Relaxed structures from a DFT study of the fcc Ir(111) / C40 TaSi2(0001) junction

They can include metastable forms and reference structures, such as a clean host or a free molecule. Learned potentials proposed many of the starting structures, and made any amorphous part.

The stack (15 Ir, 10 Si and 5 Ta atoms), relaxed in r2SCAN under constraints:
30
Lattice="4.7429 0 0 -2.3714 4.1075 0 0 0 33" pbc="T T F"
Ir 3.162 0 6.5
Ir 0.79 1.369 6.5
Ir -1.581 2.738 6.5
Ir 1.581 0 8.712
Ir -0.79 1.369 8.712
Ir 1.581 2.738 8.712
Ir 2.369 1.365 10.903
Ir 0.004 2.736 10.91
Ir -2.362 4.094 10.891
Ir 3.185 0.002 13.092
Ir 0.776 1.348 13.1
Ir 3.173 2.715 13.122
Ir 1.581 0.052 15.291
Ir 1.547 2.774 15.293
Ir -0.805 1.419 15.654
Si 2.691 0.632 17.494
Si 0.423 2.217 17.498
Ta -2.003 3.476 17.58
Si 3.938 0.142 19.74
Ta 1.556 1.425 19.713
Si -0.824 2.706 19.74
Si 0.321 0.771 21.934
Si 2.792 2.081 21.934
Ta 0.37 3.48 21.922
Si 2.799 0.774 24.126
Si 0.314 2.078 24.126
Ta -2.001 3.48 24.126
Si 3.928 0.122 26.317
Ta 1.556 1.426 26.317
Si -0.815 2.73 26.317

The stack (15 Ir, 10 Si and 5 Ta atoms), relaxed in r2SCAN under constraints:
30
Lattice="4.7429 0 0 -2.3714 4.1075 0 0 0 33" pbc="T T F"
Ir 3.162 0 6.5
Ir 0.79 1.369 6.5
Ir -1.581 2.738 6.5
Ir 1.581 0 8.712
Ir -0.79 1.369 8.712
Ir 1.581 2.738 8.712
Ir 4.734 0.001 10.891
Ir 2.37 1.371 10.91
Ir 0.001 2.732 10.907
Ir 0.784 1.347 13.102
Ir -1.586 2.758 13.097
Ir 0.769 4.103 13.123
Ir -0.744 1.393 15.295
Ir 1.629 2.724 15.295
Ir 1.632 0.008 15.656
Si 1.702 1.468 17.502
Si -0.8 2.649 17.502
Ta 4.011 0.004 17.58
Si 2.813 0.75 19.746
Ta 0.452 2.056 19.722
Si -1.907 3.363 19.746
Ta 1.639 0.003 21.947
Si -0.778 1.402 21.939
Si 1.685 2.711 21.94
Ta 4.01 0.003 24.138
Si 1.696 1.404 24.138
Si -0.789 2.708 24.138
Si 2.825 0.752 26.33
Ta 0.453 2.056 26.33
Si -1.918 3.36 26.33

One of the parted halves (15 Ir atoms), relaxed in r2SCAN with the first 6 atoms held:
15
Lattice="4.7429 0 0 -2.3714 4.1075 0 0 0 33" pbc="T T F"
Ir 3.162 0 6.5
Ir 0.79 1.369 6.5
Ir -1.581 2.738 6.5
Ir 1.581 0 8.712
Ir -0.79 1.369 8.712
Ir 1.581 2.738 8.712
Ir 2.374 1.369 10.911
Ir 0.003 2.738 10.911
Ir -2.369 4.107 10.911
Ir 0.795 1.368 13.121
Ir -1.576 2.737 13.122
Ir 0.795 4.106 13.121
Ir -0.783 1.365 15.282
Ir 1.589 2.735 15.282
Ir -0.783 4.103 15.282

One of the parted halves (10 Si and 5 Ta atoms), relaxed in r2SCAN with the first 6 atoms held:
15
Lattice="4.7429 0 0 -2.3714 4.1075 0 0 0 33" pbc="T T F"
Ta 4.015 0.003 24.137
Si 1.701 1.405 24.137
Si -0.784 2.709 24.137
Si 2.83 0.753 26.329
Ta 0.458 2.057 26.329
Si -1.913 3.361 26.329
Si 1.597 1.369 17.457
Si -0.684 2.744 17.458
Ta 4.014 0.002 17.626
Si 2.832 0.764 19.723
Si -1.916 3.35 19.723
Ta 0.458 2.058 19.758
Ta 1.644 0.003 21.938
Si -0.782 1.395 21.938
Si 1.698 2.719 21.938
